Relaxed structures: amorphous Si14S44Te24Se18

A learned potential made each cell by melting and quenching, and DFT then relaxed it at 0 K.

A cell of the glass, with its volume free (44 S, 18 Se, 14 Si and 24 Te atoms), relaxed in r2SCAN+rVV10:
100
Lattice="14.4379 0 0 0 14.4379 0 0 0 14.4379" pbc="T T T"
Si 12.285 11.88 0.03
Se 1.067 6.429 0.653
Te 3.736 1.639 0.827
Te 12.998 5.765 0.91
Te 9.849 1.587 1.149
Te 4.471 11.983 1.249
S 10.153 8.793 1.272
S 6.872 9.991 1.257
Se 2.656 13.807 1.536
Te 6.843 1.539 1.646
Te 8.508 5.326 1.657
S 9.453 12.293 1.767
Se 0.469 11.446 1.875
Si 8.759 10.264 2.032
S 12.662 11.918 2.12
Te 14.198 1.808 2.229
S 1.5 7.925 2.172
Te 10.772 3.709 2.555
Te 5.614 7.955 2.727
Te 2.188 2.963 2.808
Te 6.577 3.742 3.157
Si 10.566 8.594 3.347
S 13.458 5.236 3.684
S 12.645 8.772 3.752
Se 5.364 13.726 3.809
S 4.305 6.15 3.886
Se 1.131 10.797 3.991
S 9.132 9.943 4.139
Se 14.244 0.188 4.211
S 10.236 6.695 4.3
Te 2.127 7.012 4.346
Si 12.397 6.787 4.514
S 7.362 13.181 4.545
S 5.754 9.273 4.75
S 4.285 12.171 5.138
Te 9.193 2.514 5.18
Se 2.174 12.588 5.189
Te 11.984 0.319 5.492
Te 1.329 4.235 5.879
S 6.838 8.066 6.081
S 11.23 11.595 6.12
Se 3.644 1.128 6.191
Te 4.045 3.624 6.241
S 12.929 6.722 6.619
S 7.497 1.592 6.722
Se 7.58 13.812 6.659
Te 11.393 2.812 6.801
S 12.653 12.852 6.907
S 12.166 8.505 7.228
S 0.538 2.493 7.57
S 10.065 5.314 7.588
Te 7.747 4.854 7.659
S 3.659 7.239 7.687
Si 5.525 8.286 7.744
Se 1.055 9.907 7.695
Te 9.839 8.107 7.837
Te 9.545 11.044 7.803
S 4.79 10.285 7.892
Si 2.236 1.323 7.973
Si 3.052 9.155 8.446
S 1.685 13.799 8.638
S 6.385 7.755 9.642
S 3.382 1.925 9.679
S 7.495 4.316 10.009
Si 0.794 9.923 9.969
Se 7.001 0.935 10.09
S 14.251 5.1 10.199
Si 3.007 14.351 10.234
S 8.487 2.547 10.285
Se 9.952 7.175 10.27
Te 7.326 9.903 10.273
S 4.568 12.867 10.296
S 13.376 0.561 10.473
S 11.459 3.738 10.523
S 13.432 8.902 10.505
S 2.73 9.226 10.544
S 3.034 5.394 10.824
S 1.255 6.348 10.989
S 0.496 11.718 11.058
S 11.48 11.913 11.116
Si 12.189 2.02 11.512
Se 9.308 8.964 11.624
Si 13.178 10.673 11.653
Si 12.927 4.669 11.831
Si 12.254 13.777 11.815
Se 5.825 1.377 12.081
S 10.637 0.692 12.156
S 2.425 14.255 12.279
Si 4.122 12.944 12.387
Se 3.285 4.014 12.538
S 12.395 6.356 12.941
S 13.369 2.951 13.035
Te 6.61 6.327 13.336
Se 3.703 10.969 13.414
Se 5.94 13.901 13.474
S 13.409 13.495 13.593
Te 8.334 4.077 13.697
S 13.029 10.035 13.663
Se 10.022 12.127 14.058
Te 4.27 5.45 14.423

A cell of the glass, with its volume free (44 S, 18 Se, 14 Si and 24 Te atoms), relaxed in r2SCAN+rVV10:
100
Lattice="14.2374 0 0 0 14.2374 0 0 0 14.2374" pbc="T T T"
Te 5.986 5.172 0.384
S 12.023 8.887 0.395
Si 9.338 13.465 0.495
Si 6.841 11.115 0.794
S 3.668 10.443 0.968
Te 11.939 4.442 1.116
Te 4.592 1.325 1.448
Se 9.213 6.842 1.622
S 13.402 7.969 1.645
Se 0.202 13.115 1.576
S 5.015 11.716 1.818
S 8.376 10.26 1.934
Se 3.62 8.663 2.353
Se 1.366 4.601 2.483
Te 7.07 7.968 2.477
S 0.203 9.493 2.534
S 10.185 3.587 2.602
S 5.941 5.538 2.718
Se 9.545 13.868 2.748
S 2.525 1.057 2.757
S 2.04 13.29 2.807
S 12.875 13.549 3.082
S 6.045 2.25 3.188
Si 9.825 5.526 3.407
Se 7.5 12.963 3.489
S 13.845 3.998 3.567
Te 11.645 11.505 3.567
S 13.492 10.096 4.263
Si 6.687 0.646 4.399
Te 2.907 5.794 4.396
S 11.509 6.386 4.45
Te 3.078 9.958 4.499
Te 0.267 1.761 4.947
S 8.431 5.584 5.044
S 12.101 1.751 5.512
Te 5.607 9.588 5.477
S 0.936 6.746 5.565
Se 9.49 9.166 5.712
S 5.222 14.079 5.704
S 8.158 1.319 5.836
Si 9.942 6.907 5.777
S 0.7 13.781 6.255
Te 3.039 3.311 6.46
S 5.467 3.514 6.488
Te 4.351 7.561 6.816
S 0.197 5.372 6.855
Si 6.925 0.063 7.021
S 7.712 12.363 7.529
Si 12.259 1.185 7.551
S 10.374 6.711 7.86
Si 9.878 8.803 7.945
Te 13.41 8.881 7.889
S 12.091 13.298 7.938
Si 1.15 0.586 8.014
S 3.123 1.368 8.024
Se 6.429 6.638 7.956
Se 4.157 11.962 8.295
Si 5.931 4.441 8.36
Se 0.796 10.654 8.401
S 13.94 2.131 8.461
Se 1.388 5.608 8.742
S 10.572 1.746 8.766
S 7.927 3.854 8.846
S 11.428 9.876 8.934
S 6.357 0.618 8.997
S 8.143 9.379 8.996
Si 6.191 12.708 9.011
Si 11.127 14.102 9.648
S 4.431 4.158 9.802
S 1.264 13.594 9.756
S 4.018 8.902 10.043
Te 13.944 6.9 10.244
Si 4.348 10.957 10.34
S 9.553 13.132 10.697
Te 8.213 7.669 10.77
S 6.265 11.759 10.905
Te 2.654 0.987 10.983
Te 1.51 9.576 11.058
Te 8.145 4.003 11.331
Se 12.639 0.005 11.383
Se 10.982 3.525 11.564
S 2.877 11.507 11.801
Te 5.585 3.089 11.893
Se 13.944 3.146 11.926
Te 3.841 6.662 12.002
S 13.611 10.565 12.14
Si 10.731 13.687 12.419
S 12.548 8.883 12.648
Te 0.298 5.461 12.985
Te 8.663 9.134 12.964
Se 10.855 5.242 13.115
Se 2.02 0.326 13.346
Te 2.049 8.081 13.542
Se 6.15 9.604 13.464
S 9.846 0.986 13.633
Te 3.127 4.495 13.678
S 10.855 12.176 13.932
Te 0.081 1.963 14.137
Se 7.297 3.017 14.144
S 7.389 12.976 14.084

A cell of the glass, with its volume free (44 S, 18 Se, 14 Si and 24 Te atoms), relaxed in r2SCAN+rVV10:
100
Lattice="14.3684 0 0 0 14.3684 0 0 0 14.3684" pbc="T T T"
Se 6.96 12.257 0.003
Te 8.402 10.299 0.516
S 10.173 14.215 0.709
Si 2.435 2.497 0.877
S 10.195 3.075 1.029
Te 0.52 6.895 1.235
Se 5.167 8.839 1.198
Se 0.006 10.926 1.152
S 13.281 1.247 1.377
S 12.821 5.614 1.462
Si 11.203 1.362 1.801
Te 5.45 12.132 2.154
S 2.423 0.861 2.251
S 2.147 4.081 2.281
Se 3.042 8.931 2.301
S 7.784 7.16 2.669
Te 6.421 3.442 2.802
Se 9.022 10.865 3.026
S 10.921 8.191 3.118
Te 11.959 12.009 3.155
Si 12.06 6.385 3.29
Si 13.332 0.808 3.466
Te 7.649 12.961 3.536
Si 2.047 2.441 3.672
Te 5.928 5.957 3.683
S 14.036 13.204 3.84
S 11.255 1.163 3.915
S 10.511 5.085 3.997
Si 9.408 6.924 3.982
S 2.889 7.735 4.123
Se 0.039 2.338 4.73
Te 8.162 2.509 4.676
S 13.669 6.542 4.71
Te 3.432 11.727 4.805
S 3.455 2.674 5.2
S 11.055 12.229 5.411
Se 14.108 10.105 5.613
Se 7.458 8.929 5.908
S 8.844 7.166 6.018
Se 6.725 1.238 6.313
Te 12.711 8.056 6.296
Te 3.319 9.03 6.316
Te 2.916 0.574 6.535
Se 5.254 11.904 6.517
Si 12.681 11.587 6.619
S 8.586 10.373 7.075
S 2.13 7.22 7.226
S 12.367 2.097 7.534
S 13.826 13.16 7.521
S 10.914 5.04 7.646
S 10.576 3.015 7.906
Se 5.221 4.45 7.997
S 0.909 3.931 8.081
S 11.802 10.793 8.405
S 3.678 1.717 8.529
Se 6.507 6.285 8.522
Te 3.769 12.6 8.532
Te 7.139 2.667 8.588
Se 2.356 10.523 8.63
Te 7.681 14.237 8.907
Te 14.302 7.485 8.951
Si 13.646 2.925 9.054
Te 7.94 9.261 9.227
Si 12.849 12.444 9.283
Si 1.999 2.679 9.397
Si 11.303 5.474 9.711
S 11.889 7.479 9.888
S 0.412 1.401 10.052
Te 4.476 8.859 10.205
S 11.596 13.769 10.303
S 12.672 4.041 10.583
S 9.394 5.232 10.629
Se 6.074 6.78 10.839
S 14.258 11.899 10.852
S 6.574 3.04 11.049
S 2.918 3.8 10.98
Se 1.137 6.73 11.184
Te 8.943 10.748 11.186
S 7.13 13.952 11.258
Se 3.681 0.4 11.498
S 5.174 10.536 11.711
Si 7.661 1.506 11.982
Se 2.457 8.482 11.967
S 9.79 1.791 12.07
Te 11.44 9.645 12.09
Te 13.023 13.24 12.404
Si 2.937 2.313 12.493
S 9.966 5.362 12.655
Te 2.975 11.495 12.949
S 4.007 13.598 13.377
S 8.789 6.712 13.532
S 11.471 11.602 13.464
S 1.109 2.173 13.594
Te 5.009 6.943 13.784
Te 14.331 8.896 13.823
S 7.229 1.519 14.081
Si 9.349 1.572 14.138
S 4.203 2.886 14.114
Se 6.999 5.448 14.193
S 0.684 12.518 14.216

A cell of the glass, with its volume free (44 S, 18 Se, 14 Si and 24 Te atoms), relaxed in r2SCAN+rVV10:
100
Lattice="14.4641 0 0 0 14.4641 0 0 0 14.4641" pbc="T T T"
S 14.256 13.936 0.015
S 13.091 1.136 0.106
S 1.199 3.758 0.368
S 6.286 10.063 0.609
Si 11.711 9.764 0.792
Se 4.581 3.541 0.881
Se 6.726 0.052 1.022
Se 10.869 11.856 1.078
S 10.143 8.341 1.215
Si 5.791 8.081 1.271
S 3.7 7.803 1.572
Se 3.682 11.967 1.59
S 13.556 9.397 1.795
Te 2.747 2.01 1.934
Se 12.201 5.87 2.39
Se 1.602 11.937 2.594
S 7.967 13.645 2.626
Te 8.473 4.65 2.807
Te 10.111 2.452 2.883
S 9.881 8.712 3.191
S 6.446 7.606 3.257
S 4.443 0.957 3.465
Si 4.356 7.886 3.601
Te 10.963 11.805 3.626
Te 13.966 3.797 3.938
S 12.009 13.936 4.055
Te 1.538 14.091 4.073
Te 11.551 7.043 4.391
Te 8.56 0.894 4.51
Te 7.4 10.903 4.479
S 4.003 9.767 4.553
S 3.232 6.625 4.89
Se 4.45 2.575 5.011
S 0.562 8.976 5.028
Se 13.842 13.233 5.117
Te 9.254 5.482 5.311
Si 2.587 8.555 5.553
Te 6.146 13.164 5.566
S 13.544 5.397 5.698
Te 0.346 2.055 6.026
S 7.397 9.719 6.482
Se 6.734 7.253 6.61
Se 11.753 2.392 6.781
Se 10.644 9.813 6.892
Te 9.17 2.654 7.067
Si 0.478 9.259 7.131
Te 4.906 1.473 7.247
S 5.822 5.01 7.215
Si 12.427 4.52 7.384
Te 1.575 3.875 7.704
S 2.502 8.937 7.65
Se 2.871 12.623 7.678
S 14.128 11.131 7.751
Se 10.983 13.537 7.843
S 10.898 5.778 7.897
Te 5.277 11.949 7.902
S 13.584 7.953 8.103
Si 12.526 9.803 8.234
Se 2.767 0.495 8.252
S 5.521 8.039 8.343
Te 8.865 0.246 8.573
S 13.988 4.39 8.925
Si 5.159 6.019 8.923
Si 9.752 9.868 8.983
S 3.097 6.017 9.577
S 8.778 8.06 9.57
S 12.33 13.595 9.616
Se 13.41 1.02 9.723
S 8.261 11.249 9.698
Se 11.623 10.299 10.214
S 6.008 5.255 10.747
S 6.263 1.276 10.942
Si 7.869 9.489 10.862
Te 11.775 6.216 11.048
S 12.104 2.146 11.128
Si 3.952 5.104 11.309
Te 0.909 10.295 11.321
S 0.621 12.699 11.54
Te 5.158 13.783 11.503
S 5.893 9.189 11.566
Se 3.16 3.036 11.784
Te 0.027 6.246 11.897
Te 8.507 1.428 12.312
S 8.895 9.519 12.745
Te 13.741 2.833 12.882
S 13.515 12.869 12.871
S 3.377 6.114 13.093
S 10.746 5.942 13.171
S 12.295 9.432 13.241
Si 6.978 8.943 13.415
Se 3.773 0.154 13.567
S 1.433 9.678 13.584
S 7.875 13.932 13.704
S 8.11 3.224 13.788
Te 10.648 3.617 13.83
Si 2.98 4.12 13.823
S 3.103 12.559 13.995
S 14.208 6.673 14.243
S 6.757 6.969 14.21
Si 14.059 8.797 14.25

A cell of the glass, with its volume free (44 S, 18 Se, 14 Si and 24 Te atoms), relaxed in r2SCAN+rVV10:
100
Lattice="14.3706 0 0 0 14.3706 0 0 0 14.3706" pbc="T T T"
Te 10.052 3.604 0.291
Te 1.174 5.292 0.309
Se 10.75 12.128 0.36
S 1.11 11.291 0.689
S 6.422 8.429 0.924
Te 4.691 3.276 1.095
Te 3.448 6.441 1.15
Te 13.139 9.209 1.227
Se 8.256 5.394 1.281
Te 11.105 7.365 1.584
Se 6.72 12.32 1.603
Te 7.96 10.072 1.899
S 10.492 12.024 2.523
S 1.753 11.709 2.566
Te 8.242 1.236 2.68
Se 2.491 13.763 2.687
Se 0.522 8.213 2.846
Se 0.554 0.905 2.974
Te 11.135 2.353 2.996
S 1.745 2.841 3.191
Se 5.725 0.708 3.258
Si 8.52 5.094 3.488
S 3.238 6.342 3.531
Te 12.789 12.503 3.5
Te 4.988 8.155 4.012
S 10.443 4.401 4.108
Te 6.001 12.615 4.104
Se 6.576 4.259 4.395
Se 7.288 10.017 4.405
S 13.791 4.603 4.5
S 11.621 8.865 4.468
S 8.66 6.894 4.681
Si 13.67 8.286 4.752
S 1.204 3.58 4.968
S 11.087 1.243 5.249
Te 8.714 1.572 5.508
Si 7.068 6.002 5.785
Se 11.632 12.441 5.774
Te 0.254 14.139 5.844
Se 13.959 6.308 5.921
S 2.654 0.336 6.089
Si 12.091 10.209 6.068
S 5.46 7.33 6.211
S 14.181 9.759 6.229
S 3.341 11.163 6.23
Te 7.661 13.221 6.356
S 6.789 10.812 7.153
Si 2.76 12.946 7.289
S 5.898 1.758 7.389
S 7.601 5.028 7.613
S 10.865 9.56 7.665
Si 4.798 11.086 7.805
S 10.745 6.202 7.931
Se 0.661 12.807 8.101
S 0.546 3.815 8.283
S 9.408 2.073 8.374
S 4.124 4.73 8.395
Te 10.118 11.576 8.789
S 4.304 12.955 8.75
Si 7.456 1.573 8.891
Si 4.954 2.846 8.947
Si 8.82 6.276 8.85
Se 14.155 7.389 9.005
S 4.551 9.418 9.115
S 7.923 8.183 9.189
Si 2.404 3.862 9.322
S 7.483 13.864 9.434
Si 12.028 6.779 9.563
S 12.161 12.544 9.613
S 3.179 1.93 9.709
Si 0.07 5.272 9.781
Se 2.504 9.876 9.938
S 6.564 2.858 10.347
S 12.513 4.965 10.644
S 11.155 8.377 10.608
Te 10.568 1.654 10.887
S 8.812 5.559 10.877
S 1.798 5.053 11
Si 7.887 7.458 11.203
Te 8.918 13.817 11.49
S 12.443 12.223 11.601
S 0.571 1.27 11.692
Se 13.994 10.635 11.818
Se 5.049 0.28 12.065
S 5.937 7.291 12.077
Te 2.554 8.899 12.246
Te 12.592 8.591 12.583
S 8.718 8.858 12.591
S 13.935 2.66 12.781
S 5.914 10.862 12.797
Se 1.13 13.907 12.912
Si 6.676 8.963 13.216
S 6.573 1.122 13.433
Te 11.868 1.271 13.549
S 6.214 3.127 13.609
Te 11.791 5.664 13.841
Te 3.61 10.783 14.038
Te 3.456 14.301 14.071
S 9.763 14.048 14.182
Se 2.489 2.868 14.272

A cell of the glass, with its volume free (44 S, 18 Se, 14 Si and 24 Te atoms), relaxed in r2SCAN+rVV10:
100
Lattice="14.2523 0 0 0 14.2523 0 0 0 14.2523" pbc="T T T"
Te 10.34 1.594 0.022
S 11.205 11.326 0.179
Te 5.725 1.436 0.252
Te 1.769 6.416 0.296
S 4.247 9.687 0.302
Te 7.987 3.148 0.427
Te 9.307 7.539 0.426
Si 3.548 11.698 0.506
Te 1.549 0.229 0.707
S 8.015 9.668 0.95
S 5.667 5.685 1.022
S 13.372 7.568 1.149
Se 11.266 4.815 1.327
Se 1.435 11.989 1.337
Te 1.029 4.195 1.444
S 6.824 12.735 1.649
Se 4.591 12.841 2.171
Te 11.763 2.483 2.263
S 12.959 6.071 2.293
Se 2.781 7.491 2.526
S 6.142 6.671 2.701
S 7.598 0.031 2.751
S 1.694 1.26 2.838
Se 8.137 5.837 3.347
S 12.83 13.273 3.279
S 9.769 11.631 3.614
Te 7.508 3.408 3.836
Te 4.489 3.829 3.961
Se 3.557 1.516 4.138
S 1.394 6.953 4.102
Se 0.239 9.96 4.157
Si 8.479 13.146 4.344
S 4.023 10.278 4.439
S 11.083 8.429 4.548
Si 11.208 12.865 4.611
Si 13.839 12.068 4.74
S 7.636 9.064 4.811
S 0.512 3.863 4.939
S 11.306 4.749 5.106
S 1.973 5.281 5.246
S 9.922 0.189 5.262
Si 2.098 10.668 5.285
Se 1.591 12.899 5.373
S 6.835 12.531 5.551
Se 4.704 7.127 5.765
Si 11.392 6.746 5.853
Si 9.459 8.807 5.894
Si 13.163 4.583 6.222
S 12.299 12.014 6.224
Si 4.289 9.276 6.315
Si 7.355 10.59 6.278
Se 7.741 4.099 6.403
S 13.356 6.668 6.685
S 9.74 7.119 7.157
S 2.372 9.699 7.167
S 9.279 10.509 7.195
Se 7.816 2.015 7.471
S 5.759 10.149 7.625
S 3.326 13.694 7.735
Se 13.047 3.069 7.862
Te 5.242 2.217 8.044
S 1.624 0.738 8.135
Te 5.149 5.903 8.058
S 2.411 2.517 8.637
Te 10.712 4.109 8.583
S 8.874 13.658 8.844
S 4.743 0.006 9.018
S 3.217 7.019 9.072
S 13.766 8.949 9.209
Se 0.822 12.002 9.689
S 10.193 0.245 10.125
S 8.464 5.149 10.056
Se 12.427 7.405 10.104
Se 7.781 12.176 10.055
Te 5.256 3.943 10.53
Si 13.531 10.587 10.542
Te 8.409 7.477 10.55
Te 14.242 0.052 10.695
S 11.544 11.359 10.719
Si 3.958 7.728 10.915
S 5.346 9.368 11.069
Te 3.037 2.441 11.388
Te 10.982 4.132 11.35
Te 0.822 5.034 11.394
Te 8.738 1.688 11.466
S 2.291 8.727 11.811
S 13.504 6.806 11.918
Te 6.791 13.842 11.886
Te 13.367 2.939 12.124
S 4.56 6.058 12.122
Se 10.207 7.998 12.33
Si 3.864 10.02 12.463
Se 3.545 12.275 12.523
S 13.9 10.26 12.628
Si 12.326 11.707 12.688
S 13.073 13.704 12.859
Te 6.862 6.679 13.259
S 7.799 10.58 13.449
Te 9.248 12.623 13.68
Se 3.827 3.005 13.92
